Relaxed structures: AcSBr

A uniaxial stress strained AcSBr along [001]. Positive strain is tensile. Indices refer to the conventional cell of the ordered crystal (P4/nmm). The atoms and the rest of the lattice relaxed, so that the only stress is the imposed one.

AcSBr (P4/nmm), relaxed in PBEsol (our DFT code):
{"group": "P4/nmm", "origin": 2, "cell": {"a": 5.052, "c": 7.222}, "sites": [["Ac", "2c", 0.25, 0.25, 0.7945], ["Br", "2b", 0.25, 0.75, 0.5], ["S", "2a", 0.25, 0.75, 0]]}

AcSBr (P4/nmm), relaxed in vdW-DF2 (VASP):
{"group": "P4/nmm", "origin": 2, "cell": {"a": 5.243, "c": 7.51}, "sites": [["Ac", "2c", 0.25, 0.25, 0.7975], ["Br", "2b", 0.25, 0.75, 0.5], ["S", "2a", 0.25, 0.75, 0]]}

AcSBr (P4/nmm), relaxed in r2SCAN+SOC (our DFT code):
{"group": "P4/nmm", "origin": 2, "cell": {"a": 5.125, "c": 7.335}, "sites": [["Ac", "2c", 0.25, 0.25, 0.7961], ["Br", "2b", 0.25, 0.75, 0.5], ["S", "2a", 0.25, 0.75, 0]]}

AcSBr (P4/nmm), relaxed in r2SCANh (VASP):
{"group": "P4/nmm", "origin": 2, "cell": {"a": 5.121, "c": 7.326}, "sites": [["Ac", "2c", 0.25, 0.25, 0.7961], ["Br", "2b", 0.25, 0.75, 0.5], ["S", "2a", 0.25, 0.75, 0]]}

AcSBr (P4/nmm), relaxed in HSE06 (VASP):
{"group": "P4/nmm", "origin": 2, "cell": {"a": 5.111, "c": 7.319}, "sites": [["Ac", "2c", 0.25, 0.25, 0.7966], ["Br", "2b", 0.25, 0.75, 0.5], ["S", "2a", 0.25, 0.75, 0]]}

AcSBr (P4/nmm), -2.4% uniaxial strain along [001], relaxed in r2SCAN (our DFT code):
{"group": "P4/nmm", "origin": 2, "cell": {"a": 5.153, "c": 7.163}, "sites": [["Ac", "2c", 0.25, 0.25, 0.7958], ["Br", "2b", 0.25, 0.75, 0.5], ["S", "2a", 0.25, 0.75, 0]]}

AcSBr (P4/nmm), -2.4% uniaxial strain along [001], relaxed in PBEsol (our DFT code):
{"group": "P4/nmm", "origin": 2, "cell": {"a": 5.079, "c": 7.049}, "sites": [["Ac", "2c", 0.25, 0.25, 0.7944], ["Br", "2b", 0.25, 0.75, 0.5], ["S", "2a", 0.25, 0.75, 0]]}

AcSBr (P4/nmm), -2.4% uniaxial strain along [001], relaxed in vdW-DF2 (VASP):
{"group": "P4/nmm", "origin": 2, "cell": {"a": 5.27, "c": 7.33}, "sites": [["Ac", "2c", 0.25, 0.25, 0.7973], ["Br", "2b", 0.25, 0.75, 0.5], ["S", "2a", 0.25, 0.75, 0]]}

AcSBr (P4/nmm), -2.4% uniaxial strain along [001], relaxed in r2SCAN+SOC (our DFT code):
{"group": "P4/nmm", "origin": 2, "cell": {"a": 5.151, "c": 7.159}, "sites": [["Ac", "2c", 0.25, 0.25, 0.7959], ["Br", "2b", 0.25, 0.75, 0.5], ["S", "2a", 0.25, 0.75, 0]]}

AcSBr (P4/nmm), -2.4% uniaxial strain along [001], relaxed in r2SCANh (VASP):
{"group": "P4/nmm", "origin": 2, "cell": {"a": 5.147, "c": 7.15}, "sites": [["Ac", "2c", 0.25, 0.25, 0.7958], ["Br", "2b", 0.25, 0.75, 0.5], ["S", "2a", 0.25, 0.75, 0]]}

AcSBr (P4/nmm), -2.4% uniaxial strain along [001], relaxed in HSE06 (VASP):
{"group": "P4/nmm", "origin": 2, "cell": {"a": 5.137, "c": 7.144}, "sites": [["Ac", "2c", 0.25, 0.25, 0.7963], ["Br", "2b", 0.25, 0.75, 0.5], ["S", "2a", 0.25, 0.75, 0]]}

AcSBr (P4/nmm), -1.2% uniaxial strain along [001], relaxed in r2SCAN (our DFT code):
{"group": "P4/nmm", "origin": 2, "cell": {"a": 5.14, "c": 7.251}, "sites": [["Ac", "2c", 0.25, 0.25, 0.7959], ["Br", "2b", 0.25, 0.75, 0.5], ["S", "2a", 0.25, 0.75, 0]]}

AcSBr (P4/nmm), -1.2% uniaxial strain along [001], relaxed in PBEsol (our DFT code):
{"group": "P4/nmm", "origin": 2, "cell": {"a": 5.065, "c": 7.135}, "sites": [["Ac", "2c", 0.25, 0.25, 0.7944], ["Br", "2b", 0.25, 0.75, 0.5], ["S", "2a", 0.25, 0.75, 0]]}

AcSBr (P4/nmm), -1.2% uniaxial strain along [001], relaxed in vdW-DF2 (VASP):
{"group": "P4/nmm", "origin": 2, "cell": {"a": 5.256, "c": 7.42}, "sites": [["Ac", "2c", 0.25, 0.25, 0.7974], ["Br", "2b", 0.25, 0.75, 0.5], ["S", "2a", 0.25, 0.75, 0]]}

AcSBr (P4/nmm), -1.2% uniaxial strain along [001], relaxed in r2SCAN+SOC (our DFT code):
{"group": "P4/nmm", "origin": 2, "cell": {"a": 5.138, "c": 7.247}, "sites": [["Ac", "2c", 0.25, 0.25, 0.796], ["Br", "2b", 0.25, 0.75, 0.5], ["S", "2a", 0.25, 0.75, 0]]}

AcSBr (P4/nmm), -1.2% uniaxial strain along [001], relaxed in r2SCANh (VASP):
{"group": "P4/nmm", "origin": 2, "cell": {"a": 5.134, "c": 7.238}, "sites": [["Ac", "2c", 0.25, 0.25, 0.7959], ["Br", "2b", 0.25, 0.75, 0.5], ["S", "2a", 0.25, 0.75, 0]]}

AcSBr (P4/nmm), -1.2% uniaxial strain along [001], relaxed in HSE06 (VASP):
{"group": "P4/nmm", "origin": 2, "cell": {"a": 5.124, "c": 7.231}, "sites": [["Ac", "2c", 0.25, 0.25, 0.7964], ["Br", "2b", 0.25, 0.75, 0.5], ["S", "2a", 0.25, 0.75, 0]]}

AcSBr (P4/nmm), +1.2% uniaxial strain along [001], relaxed in r2SCAN (our DFT code):
{"group": "P4/nmm", "origin": 2, "cell": {"a": 5.115, "c": 7.427}, "sites": [["Ac", "2c", 0.25, 0.25, 0.7962], ["Br", "2b", 0.25, 0.75, 0.5], ["S", "2a", 0.25, 0.75, 0]]}

AcSBr (P4/nmm), +1.2% uniaxial strain along [001], relaxed in PBEsol (our DFT code):
{"group": "P4/nmm", "origin": 2, "cell": {"a": 5.039, "c": 7.309}, "sites": [["Ac", "2c", 0.25, 0.25, 0.7947], ["Br", "2b", 0.25, 0.75, 0.5], ["S", "2a", 0.25, 0.75, 0]]}

AcSBr (P4/nmm), +1.2% uniaxial strain along [001], relaxed in vdW-DF2 (VASP):
{"group": "P4/nmm", "origin": 2, "cell": {"a": 5.23, "c": 7.6}, "sites": [["Ac", "2c", 0.25, 0.25, 0.7976], ["Br", "2b", 0.25, 0.75, 0.5], ["S", "2a", 0.25, 0.75, 0]]}

AcSBr (P4/nmm), +1.2% uniaxial strain along [001], relaxed in r2SCAN+SOC (our DFT code):
{"group": "P4/nmm", "origin": 2, "cell": {"a": 5.113, "c": 7.423}, "sites": [["Ac", "2c", 0.25, 0.25, 0.7963], ["Br", "2b", 0.25, 0.75, 0.5], ["S", "2a", 0.25, 0.75, 0]]}

AcSBr (P4/nmm), +1.2% uniaxial strain along [001], relaxed in r2SCANh (VASP):
{"group": "P4/nmm", "origin": 2, "cell": {"a": 5.109, "c": 7.413}, "sites": [["Ac", "2c", 0.25, 0.25, 0.7962], ["Br", "2b", 0.25, 0.75, 0.5], ["S", "2a", 0.25, 0.75, 0]]}

AcSBr (P4/nmm), +1.2% uniaxial strain along [001], relaxed in HSE06 (VASP):
{"group": "P4/nmm", "origin": 2, "cell": {"a": 5.099, "c": 7.407}, "sites": [["Ac", "2c", 0.25, 0.25, 0.7968], ["Br", "2b", 0.25, 0.75, 0.5], ["S", "2a", 0.25, 0.75, 0]]}

AcSBr (P4/nmm), +2.4% uniaxial strain along [001], relaxed in r2SCAN (our DFT code):
{"group": "P4/nmm", "origin": 2, "cell": {"a": 5.102, "c": 7.515}, "sites": [["Ac", "2c", 0.25, 0.25, 0.7964], ["Br", "2b", 0.25, 0.75, 0.5], ["S", "2a", 0.25, 0.75, 0]]}

AcSBr (P4/nmm), +2.4% uniaxial strain along [001], relaxed in PBEsol (our DFT code):
{"group": "P4/nmm", "origin": 2, "cell": {"a": 5.026, "c": 7.395}, "sites": [["Ac", "2c", 0.25, 0.25, 0.7948], ["Br", "2b", 0.25, 0.75, 0.5], ["S", "2a", 0.25, 0.75, 0]]}

AcSBr (P4/nmm), +2.4% uniaxial strain along [001], relaxed in vdW-DF2 (VASP):
{"group": "P4/nmm", "origin": 2, "cell": {"a": 5.218, "c": 7.691}, "sites": [["Ac", "2c", 0.25, 0.25, 0.7978], ["Br", "2b", 0.25, 0.75, 0.5], ["S", "2a", 0.25, 0.75, 0]]}

AcSBr (P4/nmm), +2.4% uniaxial strain along [001], relaxed in r2SCAN+SOC (our DFT code):
{"group": "P4/nmm", "origin": 2, "cell": {"a": 5.1, "c": 7.511}, "sites": [["Ac", "2c", 0.25, 0.25, 0.7965], ["Br", "2b", 0.25, 0.75, 0.5], ["S", "2a", 0.25, 0.75, 0]]}

AcSBr (P4/nmm), +2.4% uniaxial strain along [001], relaxed in r2SCANh (VASP):
{"group": "P4/nmm", "origin": 2, "cell": {"a": 5.097, "c": 7.501}, "sites": [["Ac", "2c", 0.25, 0.25, 0.7965], ["Br", "2b", 0.25, 0.75, 0.5], ["S", "2a", 0.25, 0.75, 0]]}

AcSBr (P4/nmm), +2.4% uniaxial strain along [001], relaxed in HSE06 (VASP):
{"group": "P4/nmm", "origin": 2, "cell": {"a": 5.087, "c": 7.495}, "sites": [["Ac", "2c", 0.25, 0.25, 0.797], ["Br", "2b", 0.25, 0.75, 0.5], ["S", "2a", 0.25, 0.75, 0]]}

AcSBr (P4/nmm), +2.4% uniaxial strain along [001], other dimensions held, relaxed in r2SCAN (our DFT code):
{"group": "P4/nmm", "origin": 2, "cell": {"a": 5.127, "c": 7.515}, "sites": [["Ac", "2c", 0.25, 0.25, 0.797], ["Br", "2b", 0.25, 0.75, 0.5], ["S", "2a", 0.25, 0.75, 0]]}

AcSBr (P4/nmm), +2.4% uniaxial strain along [001], other dimensions held, relaxed in PBEsol (our DFT code):
{"group": "P4/nmm", "origin": 2, "cell": {"a": 5.052, "c": 7.395}, "sites": [["Ac", "2c", 0.25, 0.25, 0.7955], ["Br", "2b", 0.25, 0.75, 0.5], ["S", "2a", 0.25, 0.75, 0]]}

AcSBr (P4/nmm), +2.4% uniaxial strain along [001], other dimensions held, relaxed in vdW-DF2 (VASP):
{"group": "P4/nmm", "origin": 2, "cell": {"a": 5.243, "c": 7.691}, "sites": [["Ac", "2c", 0.25, 0.25, 0.7984], ["Br", "2b", 0.25, 0.75, 0.5], ["S", "2a", 0.25, 0.75, 0]]}

AcSBr (P4/nmm), +2.4% uniaxial strain along [001], other dimensions held, relaxed in r2SCAN+SOC (our DFT code):
{"group": "P4/nmm", "origin": 2, "cell": {"a": 5.125, "c": 7.511}, "sites": [["Ac", "2c", 0.25, 0.25, 0.7971], ["Br", "2b", 0.25, 0.75, 0.5], ["S", "2a", 0.25, 0.75, 0]]}

AcSBr (P4/nmm), +2.4% uniaxial strain along [001], other dimensions held, relaxed in r2SCANh (VASP):
{"group": "P4/nmm", "origin": 2, "cell": {"a": 5.121, "c": 7.501}, "sites": [["Ac", "2c", 0.25, 0.25, 0.7971], ["Br", "2b", 0.25, 0.75, 0.5], ["S", "2a", 0.25, 0.75, 0]]}

AcSBr (P4/nmm), +2.4% uniaxial strain along [001], other dimensions held, relaxed in HSE06 (VASP):
{"group": "P4/nmm", "origin": 2, "cell": {"a": 5.111, "c": 7.495}, "sites": [["Ac", "2c", 0.25, 0.25, 0.7977], ["Br", "2b", 0.25, 0.75, 0.5], ["S", "2a", 0.25, 0.75, 0]]}
